Relaxed surfaces of Rh2BiTe3 (Pc)

Miller indices refer to the conventional cell with roughly a = 6.5 Å, b = 6.5 Å, c = 6.5 Å, beta = 91.1°. A slab's termination, or an adsorbate's site, needn't be the most stable one. Unless it was free, the lattice is the bulk crystal's, which may come from another functional.

A (010) slab with C added as an adsorbate (4 Bi, 1 C, 8 Rh and 12 Te atoms), relaxed in RPBE with the first 16 atoms held:
25
Lattice="6.6132 0 0 0.1515 6.6249 0 0 0 26.1445" pbc="T T F"
Te 4.422 5.741 5.991
Te 1.147 4.3 6.084
Rh 3.462 3.421 6.964
Rh 6.743 6.543 7.077
Bi 2.519 0.874 7.625
Te 5.891 2.476 7.566
Bi 2.454 4.187 9.338
Te 5.801 5.746 9.365
Rh 6.568 3.269 10.153
Rh 3.412 6.615 10.22
Te 0.793 0.784 11.03
Te 4.139 2.416 10.993
Te 0.868 4.097 12.614
Te 4.215 5.729 12.652
Rh 3.337 3.302 13.425
Rh 6.644 6.581 13.492
Bi 2.379 0.869 14.329
Te 5.714 2.44 14.355
Bi 2.457 4.228 15.876
Te 5.936 5.874 16.044
Rh 6.623 3.345 16.632
Rh 3.343 0.033 16.739
C 3.37 1.594 17.78
Te 1.24 1.367 18.002
Te 4.431 3.369 18.098

A (010) slab with C added as an adsorbate (4 Bi, 1 C, 8 Rh and 12 Te atoms), relaxed in RPBE with the first 16 atoms held:
25
Lattice="6.6132 0 0 0.1515 6.6249 0 0 0 26.1445" pbc="T T F"
Te 4.422 5.741 5.991
Te 1.147 4.3 6.084
Rh 3.462 3.421 6.964
Rh 6.743 6.543 7.077
Bi 2.519 0.874 7.625
Te 5.891 2.476 7.566
Bi 2.454 4.187 9.338
Te 5.801 5.746 9.365
Rh 6.568 3.269 10.153
Rh 3.412 6.615 10.22
Te 0.793 0.784 11.03
Te 4.139 2.416 10.993
Te 0.868 4.097 12.614
Te 4.215 5.729 12.652
Rh 3.337 3.302 13.425
Rh 6.644 6.581 13.492
Bi 2.383 0.878 14.323
Te 5.723 2.429 14.257
Bi 2.719 4.21 16.031
Te 5.951 5.917 16.063
Rh 3.393 0.151 16.74
Rh 0.124 3.359 17.08
Te 1.084 0.795 17.75
Te 4.248 2.448 17.856
C 0.685 4.096 18.483

A (010) slab (4 Bi, 8 Rh and 12 Te atoms), relaxed in RPBE with the first 16 atoms held:
24
Lattice="6.6132 0 0 0.1515 6.6249 0 0 0 26.1445" pbc="T T F"
Te 4.422 5.741 5.991
Te 1.147 4.3 6.084
Rh 3.462 3.421 6.964
Rh 6.743 6.543 7.077
Bi 2.519 0.874 7.625
Te 5.891 2.476 7.566
Bi 2.454 4.187 9.338
Te 5.801 5.746 9.365
Rh 6.568 3.269 10.153
Rh 3.412 6.615 10.22
Te 0.793 0.784 11.03
Te 4.139 2.416 10.993
Te 0.868 4.097 12.614
Te 4.215 5.729 12.652
Rh 3.337 3.302 13.425
Rh 6.644 6.581 13.492
Bi 2.378 0.876 14.304
Te 5.726 2.433 14.276
Bi 2.595 4.184 16.021
Te 5.966 5.787 16.077
Rh 6.666 3.231 16.565
Rh 3.387 0.108 16.679
Te 1.07 0.988 17.558
Te 4.347 2.425 17.654

A (010) slab with CH3 added as an adsorbate (4 Bi, 1 C, 3 H, 8 Rh and 12 Te atoms), relaxed in RPBE with the first 16 atoms held:
28
Lattice="6.6132 0 0 0.1515 6.6249 0 0 0 26.1445" pbc="T T F"
Te 4.422 5.741 5.991
Te 1.147 4.3 6.084
Rh 3.462 3.421 6.964
Rh 6.743 6.543 7.077
Bi 2.519 0.874 7.625
Te 5.891 2.476 7.566
Bi 2.454 4.187 9.338
Te 5.801 5.746 9.365
Rh 6.568 3.269 10.153
Rh 3.412 6.615 10.22
Te 0.793 0.784 11.03
Te 4.139 2.416 10.993
Te 0.868 4.097 12.614
Te 4.215 5.729 12.652
Rh 3.337 3.302 13.425
Rh 6.644 6.581 13.492
Bi 2.374 0.878 14.287
Te 5.751 2.452 14.295
Bi 2.571 4.182 15.994
Te 5.922 5.818 16.055
Rh 3.341 0.114 16.667
Rh 6.644 3.287 16.734
Te 1.006 0.93 17.551
Te 4.253 2.433 17.692
C 0.419 3.961 18.753
H 1.44 4.348 18.853
H 6.317 4.755 18.998
H 0.285 3.137 19.465

A (010) slab with CH3 added as an adsorbate (4 Bi, 1 C, 3 H, 8 Rh and 12 Te atoms), relaxed in RPBE with the first 16 atoms held:
28
Lattice="6.6132 0 0 0.1515 6.6249 0 0 0 26.1445" pbc="T T F"
Te 4.422 5.741 5.991
Te 1.147 4.3 6.084
Rh 3.462 3.421 6.964
Rh 6.743 6.543 7.077
Bi 2.519 0.874 7.625
Te 5.891 2.476 7.566
Bi 2.454 4.187 9.338
Te 5.801 5.746 9.365
Rh 6.568 3.269 10.153
Rh 3.412 6.615 10.22
Te 0.793 0.784 11.03
Te 4.139 2.416 10.993
Te 0.868 4.097 12.614
Te 4.215 5.729 12.652
Rh 3.337 3.302 13.425
Rh 6.644 6.581 13.492
Bi 2.376 0.872 14.318
Te 5.74 2.426 14.255
Bi 2.528 4.241 15.977
Te 5.939 5.789 16.102
Rh 6.68 3.256 16.601
Rh 3.344 0.095 16.755
Te 4.338 2.436 17.549
Te 1.025 0.987 17.62
C 3.94 2.977 19.65
H 4.183 4.039 19.759
H 2.884 2.783 19.868
H 4.596 2.356 20.27
